Relaxed structures: Fm-3m NaCl(100) on Fd-3m MgAl2O4(110)

6 cells of NaCl(100) on 2 of MgAl2O4(110), with [011] along [001]; the film is strained by +2.7% and −3.2% in the plane and +0.3% along its normal. The learned potential PET-MAD placed the film on the substrate, for up to three pairs of terminations. DFT then relaxed up to 6 Å on each side of the interface, with the rest of the substrate held and the rest of the film rigid, and the same atoms of each slab alone.

The interface (56 Al, 42 Cl, 28 Mg, 42 Na and 112 O atoms), relaxed in r2SCAN+rVV10:
280
Lattice="0 8.0617 0 -11.401 0 0 0 0 51.84" pbc="T T F"
O -7.704 4.549 6.572
O -2.004 4.549 6.572
O -8.472 1.198 6.777
O -2.772 1.198 6.777
Al -8.395 3.001 6.905
Al -2.694 3.001 6.905
O -9.925 2.97 7.835
O -4.225 2.97 7.835
Mg -5.924 4.125 7.824
Mg -0.223 4.125 7.824
Mg -8.451 5.984 7.771
Mg -2.751 5.984 7.771
O -9.999 7.169 7.98
O -4.298 7.169 7.98
Al -9.83 0.89 8.051
Al -4.129 0.89 8.051
O -7.023 7.204 8.088
O -1.322 7.204 8.088
Al -7.235 0.88 8.193
Al -1.535 0.88 8.193
O -7.191 2.736 8.236
O -1.491 2.736 8.236
O -11.335 0.906 9.112
O -5.634 0.906 9.112
Al -11.342 6.991 9.264
Al -5.642 6.991 9.264
O -8.62 1.151 9.394
O -2.92 1.151 9.394
Al -8.533 3.035 9.539
Al -2.833 3.035 9.539
O -8.538 4.902 9.519
O -2.838 4.902 9.519
O -11.397 5.119 9.492
O -5.697 5.119 9.492
Mg -11.393 1.99 10.776
Mg -5.693 1.99 10.776
O -9.838 3.14 10.833
O -4.138 3.14 10.833
Al -9.982 5.048 10.799
Al -4.281 5.048 10.799
Al -7.115 5.063 10.813
Al -1.414 5.063 10.813
O -10.142 6.923 10.804
O -6.945 6.942 10.824
O -4.442 6.923 10.804
O -1.244 6.942 10.824
O -7.262 3.13 10.885
O -1.561 3.13 10.885
Mg -8.552 7.974 10.879
Mg -2.851 7.974 10.879
O -8.551 4.93 12.087
O -2.85 4.93 12.087
O -5.7 5.147 12.087
O 0 5.147 12.087
Al -8.551 3.023 12.24
Al -2.85 3.023 12.24
Al -5.7 7.054 12.24
Al 0 7.054 12.24
O -5.7 0.899 12.394
O 0 0.899 12.394
O -8.551 1.116 12.394
O -2.85 1.116 12.394
Al -9.976 1.008 13.666
Al -7.126 1.008 13.666
Al -4.275 1.008 13.666
Al -1.425 1.008 13.666
O -9.823 2.915 13.666
O -7.279 2.915 13.666
O -4.122 2.915 13.666
O -1.578 2.915 13.666
Mg -5.7 4.031 13.666
Mg 0 4.031 13.666
Mg -8.551 6.046 13.666
Mg -2.85 6.046 13.666
O -10.129 7.162 13.666
O -6.972 7.162 13.666
O -4.429 7.162 13.666
O -1.272 7.162 13.666
O -5.7 0.899 14.937
O 0 0.899 14.937
O -8.551 1.116 14.937
O -2.85 1.116 14.937
Al -8.551 3.023 15.091
Al -2.85 3.023 15.091
Al -5.7 7.054 15.091
Al 0 7.054 15.091
O -8.551 4.93 15.244
O -2.85 4.93 15.244
O -5.7 5.147 15.244
O 0 5.147 15.244
Mg -8.551 0 16.516
Mg -2.85 0 16.516
Mg -5.7 2.015 16.516
Mg 0 2.015 16.516
O -9.823 3.131 16.516
O -7.279 3.131 16.516
O -4.122 3.131 16.516
O -1.578 3.131 16.516
Al -9.976 5.039 16.516
Al -7.126 5.039 16.516
Al -4.275 5.039 16.516
Al -1.425 5.039 16.516
O -10.129 6.946 16.516
O -6.972 6.946 16.516
O -4.429 6.946 16.516
O -1.272 6.946 16.516
O -8.551 4.93 17.788
O -2.85 4.93 17.788
O -5.7 5.147 17.788
O 0 5.147 17.788
Al -8.551 3.023 17.941
Al -2.85 3.023 17.941
Al -5.7 7.054 17.941
Al 0 7.054 17.941
O -5.7 0.899 18.094
O 0 0.899 18.094
O -8.551 1.116 18.094
O -2.85 1.116 18.094
Al -9.976 1.008 19.366
Al -7.126 1.008 19.366
Al -4.275 1.008 19.366
Al -1.425 1.008 19.366
O -9.823 2.915 19.366
O -7.279 2.915 19.366
O -4.122 2.915 19.366
O -1.578 2.915 19.366
Mg -5.7 4.031 19.366
Mg 0 4.031 19.366
Mg -8.551 6.046 19.366
Mg -2.85 6.046 19.366
O -10.129 7.162 19.366
O -6.972 7.162 19.366
O -4.429 7.162 19.366
O -1.272 7.162 19.366
O -5.7 0.899 20.638
O 0 0.899 20.638
O -8.551 1.116 20.638
O -2.85 1.116 20.638
Al -8.551 3.023 20.791
Al -2.85 3.023 20.791
Al -5.7 7.054 20.791
Al 0 7.054 20.791
O -8.551 4.93 20.944
O -2.85 4.93 20.944
O -5.7 5.147 20.944
O 0 5.147 20.944
Mg 0 1.935 22.222
Mg -5.7 2.05 22.214
O -7.281 3.151 22.163
O -4.119 3.151 22.163
Al -9.96 5.066 22.219
Al -7.108 5.06 22.235
Al -4.293 5.06 22.235
Al -1.44 5.066 22.219
O -6.96 6.926 22.185
O -4.441 6.926 22.185
O -10.167 6.958 22.245
O -1.234 6.958 22.245
Mg -8.544 7.986 22.175
Mg -2.857 7.986 22.175
O -9.862 3.147 22.258
O -1.538 3.147 22.258
O -8.542 4.95 23.503
O -2.858 4.95 23.502
O -5.7 5.12 23.543
O 0 5.101 23.525
O -8.596 1.183 23.635
O -2.804 1.183 23.635
Al -8.473 3.079 23.586
Al -2.927 3.079 23.586
O -5.7 0.869 23.745
Al -5.7 6.996 23.721
Al 0.001 6.907 23.833
O 0.001 1.293 24.168
Mg 0.001 3.479 24.531
Al -7.194 0.926 24.812
Al -4.206 0.926 24.812
O -7.097 2.773 24.881
O -4.303 2.773 24.881
O -7.049 7.243 24.925
O -4.351 7.243 24.925
Al -9.771 0.944 24.994
Al -1.629 0.945 24.994
O -10.04 7.25 24.991
O -1.36 7.25 24.991
O -9.684 2.988 25.134
O -1.715 2.988 25.133
Mg -8.469 6.019 25.253
Mg -2.93 6.02 25.253
Mg -5.7 4.207 25.379
O -8.4 1.169 26.263
O -2.999 1.17 26.263
Al -8.285 3.035 26.267
Al -3.114 3.035 26.267
O -7.672 4.659 26.452
O -3.724 4.66 26.453
Cl -5.694 2.675 28.241
Na -7.644 0.648 28.387
Na -3.743 0.649 28.39
Cl -9.512 2.943 28.435
Cl -1.875 2.943 28.432
Na -11.394 4.968 28.627
Na -7.513 5.042 28.607
Na -3.872 5.043 28.608
Cl -9.557 6.87 28.615
Cl -1.829 6.871 28.614
Na -11.393 0.769 28.651
Cl -5.693 6.943 28.672
Na -5.692 2.816 31.23
Cl -11.392 0.891 31.345
Cl -7.617 0.867 31.299
Cl -3.767 0.867 31.299
Cl -7.574 4.851 31.342
Cl -3.809 4.851 31.342
Na -9.482 6.89 31.344
Na -1.9 6.891 31.344
Na -9.465 2.871 31.359
Na -1.919 2.871 31.358
Cl -11.392 4.846 31.354
Na -5.692 6.928 31.358
Na -11.392 0.847 34.121
Na -7.592 0.847 34.121
Na -3.791 0.847 34.121
Cl -9.492 2.862 34.121
Cl -5.691 2.862 34.121
Cl -1.891 2.862 34.121
Na -11.392 4.878 34.121
Na -7.592 4.878 34.121
Na -3.791 4.878 34.121
Cl -9.492 6.893 34.121
Cl -5.691 6.893 34.121
Cl -1.891 6.893 34.121
Cl -11.392 0.847 36.904
Cl -7.592 0.847 36.904
Cl -3.791 0.847 36.904
Na -9.492 2.862 36.904
Na -5.691 2.862 36.904
Na -1.891 2.862 36.904
Cl -11.392 4.878 36.904
Cl -7.592 4.878 36.904
Cl -3.791 4.878 36.904
Na -9.492 6.893 36.904
Na -5.691 6.893 36.904
Na -1.891 6.893 36.904
Na -11.392 0.847 39.688
Na -7.592 0.847 39.688
Na -3.791 0.847 39.688
Cl -9.492 2.862 39.688
Cl -5.691 2.862 39.688
Cl -1.891 2.862 39.688
Na -11.392 4.878 39.688
Na -7.592 4.878 39.688
Na -3.791 4.878 39.688
Cl -9.492 6.893 39.688
Cl -5.691 6.893 39.688
Cl -1.891 6.893 39.688
Cl -11.389 0.846 42.458
Cl -7.588 0.846 42.458
Cl -3.788 0.846 42.458
Na -9.48 2.866 42.488
Na -5.68 2.866 42.488
Na -1.88 2.866 42.488
Cl -11.389 4.877 42.458
Cl -7.588 4.877 42.458
Cl -3.788 4.877 42.458
Na -9.48 6.897 42.488
Na -5.68 6.897 42.488
Na -1.88 6.897 42.488
Na -11.388 0.845 45.198
Na -7.588 0.845 45.198
Na -3.787 0.845 45.198
Na -11.388 4.876 45.198
Na -7.588 4.876 45.198
Na -3.787 4.876 45.198
Cl -9.489 2.859 45.305
Cl -5.688 2.859 45.305
Cl -1.888 2.859 45.305
Cl -9.489 6.889 45.305
Cl -5.688 6.889 45.305
Cl -1.888 6.889 45.305

The strained slab of Fm-3m NaCl(100) alone (42 Cl and 42 Na atoms), relaxed in r2SCAN+rVV10:
84
Lattice="0 8.0617 0 -11.401 0 0 0 0 30.24" pbc="T T F"
Cl -9.489 2.869 6.722
Cl -5.693 2.862 6.723
Cl -1.889 2.864 6.728
Cl -9.489 6.899 6.725
Cl -5.684 6.895 6.721
Cl -1.885 6.893 6.725
Na -3.792 0.847 6.833
Na -11.387 0.854 6.832
Na -7.593 0.854 6.827
Na -11.39 4.881 6.833
Na -7.588 4.88 6.83
Na -3.789 4.88 6.828
Na -9.488 2.865 9.53
Na -5.681 2.866 9.529
Na -1.893 2.869 9.527
Na -9.486 6.894 9.529
Na -5.689 6.896 9.533
Na -1.882 6.891 9.531
Cl -11.388 0.845 9.562
Cl -7.586 0.853 9.567
Cl -3.785 0.85 9.567
Cl -11.389 4.877 9.566
Cl -7.587 4.879 9.563
Cl -3.79 4.882 9.563
Na -11.389 0.852 12.335
Na -7.588 0.852 12.335
Na -3.788 0.852 12.335
Cl -9.488 2.868 12.335
Cl -5.688 2.868 12.335
Cl -1.888 2.868 12.335
Na -11.389 4.883 12.335
Na -7.588 4.883 12.335
Na -3.788 4.883 12.335
Cl -9.488 6.898 12.335
Cl -5.688 6.898 12.335
Cl -1.888 6.898 12.335
Cl -11.389 0.852 15.118
Cl -7.588 0.852 15.118
Cl -3.788 0.852 15.118
Na -9.488 2.868 15.118
Na -5.688 2.868 15.118
Na -1.888 2.868 15.118
Cl -11.389 4.883 15.118
Cl -7.588 4.883 15.118
Cl -3.788 4.883 15.118
Na -9.488 6.898 15.118
Na -5.688 6.898 15.118
Na -1.888 6.898 15.118
Na -11.389 0.852 17.901
Na -7.588 0.852 17.901
Na -3.788 0.852 17.901
Cl -9.488 2.868 17.901
Cl -5.688 2.868 17.901
Cl -1.888 2.868 17.901
Na -11.389 4.883 17.901
Na -7.588 4.883 17.901
Na -3.788 4.883 17.901
Cl -9.488 6.898 17.901
Cl -5.688 6.898 17.901
Cl -1.888 6.898 17.901
Cl -11.385 0.851 20.671
Cl -7.585 0.851 20.671
Cl -3.785 0.851 20.671
Na -9.477 2.871 20.701
Na -5.677 2.871 20.701
Na -1.876 2.871 20.701
Cl -11.385 4.882 20.671
Cl -7.585 4.882 20.671
Cl -3.785 4.882 20.671
Na -9.477 6.902 20.701
Na -5.677 6.902 20.701
Na -1.876 6.902 20.701
Na -11.385 0.85 23.411
Na -7.584 0.85 23.411
Na -3.784 0.85 23.411
Na -11.385 4.881 23.411
Na -7.584 4.881 23.411
Na -3.784 4.881 23.411
Cl -9.485 2.864 23.519
Cl -5.685 2.864 23.519
Cl -1.885 2.864 23.519
Cl -9.485 6.894 23.519
Cl -5.685 6.894 23.519
Cl -1.885 6.894 23.519
